Relaxed structures: Fr2NaInF6

Films of Fr2NaInF6 with (110) faces were cut to different thicknesses. Each has the bulk's composition, and bare surfaces. The in-plane lattice was held at the bulk's, and all atoms relaxed.

Fr2NaInF6 (Fm-3m), relaxed in PBEsol:
{"group": "Fm-3m", "cell": {"a": 8.99}, "sites": [["F", "24e", 0, 0, 0.2663], ["Fr", "8c", 0.25, 0.25, 0.25], ["In", "4b", 0, 0, 0.5], ["Na", "4a", 0, 0, 0]]}

Fr2NaInF6 (Fm-3m), relaxed in r2SCAN:
{"group": "Fm-3m", "cell": {"a": 9.013}, "sites": [["F", "24e", 0, 0, 0.2671], ["Fr", "8c", 0.25, 0.25, 0.25], ["In", "4b", 0, 0, 0.5], ["Na", "4a", 0, 0, 0]]}

The (110) surface of Fr2NaInF6 (Fm-3m), 6.4 Å film, relaxed in HSE06:
20
Lattice="6.4342 0 0 0 9.0993 0 0 0 19.1495" pbc="T T F"
F 1.66 0 6.762
F 4.774 0 6.762
Fr 0 2.235 7.704
Fr 0 6.864 7.704
In 3.217 0 8.065
F 3.217 2.154 8.14
F 3.217 6.946 8.14
Na 3.217 4.55 8.381
F 1.412 4.55 9.519
F 5.022 4.55 9.519
F 1.805 0 9.631
F 4.629 0 9.631
Na 0 0 10.768
F 0 2.396 11.009
F 0 6.703 11.009
In 0 4.55 11.084
Fr 3.217 2.315 11.446
Fr 3.217 6.785 11.446
F 1.557 4.55 12.388
F 4.877 4.55 12.388

The (110) surface of Fr2NaInF6 (Fm-3m), 6.4 Å film, relaxed in PBEsol:
20
Lattice="6.357 0 0 0 8.9902 0 0 0 19.1495" pbc="T T F"
F 1.612 0 6.744
F 4.745 0 6.744
Fr 0 2.178 7.815
Fr 0 6.812 7.815
In 3.179 0 8.039
F 3.179 2.156 8.131
F 3.179 6.834 8.131
Na 3.179 4.495 8.314
F 1.419 4.495 9.54
F 4.938 4.495 9.54
F 1.76 0 9.61
F 4.597 0 9.61
Na 0 0 10.835
F 0 2.339 11.019
F 0 6.651 11.019
In 0 4.495 11.11
Fr 3.179 2.317 11.335
Fr 3.179 6.674 11.335
F 1.567 4.495 12.405
F 4.79 4.495 12.405

The (110) surface of Fr2NaInF6 (Fm-3m), 6.4 Å film, relaxed in r2SCAN:
20
Lattice="6.3743 0 0 0 9.0146 0 0 0 19.1495" pbc="T T F"
F 1.636 0 6.731
F 4.739 0 6.731
Fr 0 2.214 7.768
Fr 0 6.8 7.768
In 3.187 0 8.039
F 3.187 2.156 8.141
F 3.187 6.859 8.141
Na 3.187 4.507 8.345
F 1.762 0 9.595
F 4.613 0 9.595
F 1.425 4.507 9.555
F 4.949 4.507 9.555
Na 0 0 10.804
F 0 2.351 11.008
F 0 6.663 11.008
In 0 4.507 11.111
Fr 3.187 2.293 11.381
Fr 3.187 6.722 11.381
F 1.552 4.507 12.418
F 4.823 4.507 12.418

The (110) surface of Fr2NaInF6 (Fm-3m), 9.5 Å film, relaxed in HSE06:
30
Lattice="6.4342 0 0 0 9.0993 0 0 0 22.3285" pbc="T T F"
F 1.672 0 6.623
F 4.762 0 6.623
Fr 0 2.158 7.726
Fr 0 6.941 7.726
In 3.217 0 7.935
F 3.217 2.167 8.025
F 3.217 6.932 8.025
Na 3.217 4.55 8.382
F 1.733 0 9.456
F 4.702 0 9.456
F 1.45 4.55 9.653
F 4.984 4.55 9.653
Na 0 0 11.164
Fr 3.217 2.174 11.164
F 0 2.465 11.164
In 0 4.55 11.164
F 0 6.635 11.164
Fr 3.217 6.925 11.164
F 1.45 4.55 12.676
F 4.984 4.55 12.676
F 1.733 0 12.873
F 4.702 0 12.873
Na 3.217 4.55 13.946
F 3.217 2.167 14.303
F 3.217 6.932 14.303
In 3.217 0 14.394
Fr 0 2.158 14.602
Fr 0 6.941 14.602
F 1.672 0 15.706
F 4.762 0 15.706

The (110) surface of Fr2NaInF6 (Fm-3m), 9.5 Å film, relaxed in PBEsol:
30
Lattice="6.357 0 0 0 8.9902 0 0 0 22.3285" pbc="T T F"
F 1.62 0 6.657
F 4.737 0 6.657
Fr 0 2.118 7.836
Fr 0 6.872 7.836
In 3.179 0 7.959
F 3.179 2.164 8.054
F 3.179 6.826 8.054
Na 3.179 4.495 8.343
F 1.696 0 9.492
F 4.661 0 9.492
F 1.445 4.495 9.652
F 4.912 4.495 9.652
Na 0 0 11.164
Fr 3.179 2.164 11.164
F 0 2.404 11.164
In 0 4.495 11.164
F 0 6.586 11.164
Fr 3.179 6.826 11.164
F 1.445 4.495 12.676
F 4.912 4.495 12.676
F 1.696 0 12.837
F 4.661 0 12.837
Na 3.179 4.495 13.986
F 3.179 2.164 14.274
F 3.179 6.826 14.274
In 3.179 0 14.369
Fr 0 2.118 14.493
Fr 0 6.872 14.493
F 1.62 0 15.672
F 4.737 0 15.672

The (110) surface of Fr2NaInF6 (Fm-3m), 9.5 Å film, relaxed in r2SCAN:
30
Lattice="6.3743 0 0 0 9.0146 0 0 0 22.3285" pbc="T T F"
F 1.642 0 6.64
F 4.732 0 6.64
Fr 0 2.15 7.798
Fr 0 6.865 7.798
In 3.187 0 7.953
F 3.187 2.166 8.044
F 3.187 6.849 8.044
Na 3.187 4.507 8.351
F 1.699 0 9.476
F 4.675 0 9.476
F 1.45 4.507 9.656
F 4.924 4.507 9.656
Na 0 0 11.164
Fr 3.187 2.172 11.164
F 0 2.416 11.164
In 0 4.507 11.164
F 0 6.598 11.164
Fr 3.187 6.843 11.164
F 1.45 4.507 12.673
F 4.924 4.507 12.673
F 1.699 0 12.852
F 4.675 0 12.852
Na 3.187 4.507 13.978
F 3.187 2.166 14.284
F 3.187 6.849 14.284
In 3.187 0 14.376
Fr 0 2.15 14.531
Fr 0 6.865 14.531
F 1.642 0 15.688
F 4.732 0 15.688

The (110) surface of Fr2NaInF6 (Fm-3m), 12.7 Å film, relaxed in HSE06:
40
Lattice="6.4342 0 0 0 9.0993 0 0 0 25.5075" pbc="T T F"
F 1.678 0 6.641
F 4.756 0 6.641
Fr 0 2.165 7.695
Fr 0 6.935 7.695
In 3.217 0 7.965
F 3.217 2.164 8.04
F 3.217 6.936 8.04
Na 3.217 4.55 8.345
F 1.734 0 9.484
F 4.7 0 9.484
F 1.44 4.55 9.581
F 4.994 4.55 9.581
Na 0 0 11.113
F 0 2.458 11.094
In 0 4.55 11.098
F 0 6.642 11.094
Fr 3.217 2.223 11.19
Fr 3.217 6.876 11.19
F 1.489 4.55 12.575
F 4.945 4.55 12.575
F 1.728 0 12.932
F 4.706 0 12.932
Fr 0 2.327 14.317
Fr 0 6.772 14.317
In 3.217 0 14.409
F 3.217 2.092 14.413
Na 3.217 4.55 14.395
F 3.217 7.007 14.413
F 1.777 0 15.926
F 4.657 0 15.926
F 1.483 4.55 16.023
F 4.951 4.55 16.023
Na 0 0 17.163
F 0 2.386 17.467
In 0 4.55 17.543
F 0 6.713 17.467
Fr 3.217 2.385 17.812
Fr 3.217 6.714 17.812
F 1.539 4.55 18.866
F 4.895 4.55 18.866

The (110) surface of Fr2NaInF6 (Fm-3m), 12.7 Å film, relaxed in PBEsol:
40
Lattice="6.357 0 0 0 8.9902 0 0 0 25.5075" pbc="T T F"
F 1.626 0 6.682
F 4.731 0 6.682
Fr 0 2.12 7.835
Fr 0 6.87 7.835
In 3.179 0 7.994
F 3.179 2.162 8.082
F 3.179 6.828 8.082
Na 3.179 4.495 8.318
F 1.699 0 9.526
F 4.658 0 9.526
F 1.441 4.495 9.61
F 4.916 4.495 9.61
F 0 2.398 11.118
In 0 4.495 11.128
F 0 6.592 11.118
Na 0 0 11.158
Fr 3.179 2.204 11.188
Fr 3.179 6.786 11.188
F 1.493 4.495 12.606
F 4.864 4.495 12.606
F 1.686 0 12.902
F 4.671 0 12.902
Fr 0 2.291 14.32
Na 3.179 4.495 14.349
Fr 0 6.699 14.32
In 3.179 0 14.379
F 3.179 2.097 14.39
F 3.179 6.893 14.39
F 1.738 0 15.898
F 4.619 0 15.898
F 1.48 4.495 15.981
F 4.877 4.495 15.981
Na 0 0 17.189
F 0 2.333 17.425
F 0 6.658 17.425
In 0 4.495 17.513
Fr 3.179 2.375 17.672
Fr 3.179 6.615 17.672
F 1.553 4.495 18.825
F 4.804 4.495 18.825

The (110) surface of Fr2NaInF6 (Fm-3m), 12.7 Å film, relaxed in r2SCAN:
40
Lattice="6.3743 0 0 0 9.0146 0 0 0 25.5075" pbc="T T F"
F 1.649 0 6.663
F 4.726 0 6.663
Fr 0 2.154 7.787
Fr 0 6.861 7.787
In 3.187 0 7.985
F 3.187 2.163 8.07
F 3.187 6.851 8.07
Na 3.187 4.507 8.331
F 1.701 0 9.505
F 4.673 0 9.505
F 1.443 4.507 9.614
F 4.931 4.507 9.614
Na 0 0 11.14
F 0 2.412 11.109
In 0 4.507 11.126
F 0 6.603 11.109
Fr 3.187 2.21 11.193
Fr 3.187 6.805 11.193
F 1.491 4.507 12.604
F 4.883 4.507 12.604
F 1.696 0 12.904
F 4.678 0 12.904
Fr 0 2.298 14.315
Fr 0 6.717 14.315
In 3.187 0 14.381
F 3.187 2.096 14.399
Na 3.187 4.507 14.368
F 3.187 6.919 14.399
F 1.744 0 15.893
F 4.631 0 15.893
F 1.486 4.507 16.002
F 4.889 4.507 16.002
Na 0 0 17.176
F 0 2.344 17.438
F 0 6.671 17.438
In 0 4.507 17.523
Fr 3.187 2.354 17.72
Fr 3.187 6.661 17.72
F 1.539 4.507 18.845
F 4.836 4.507 18.845
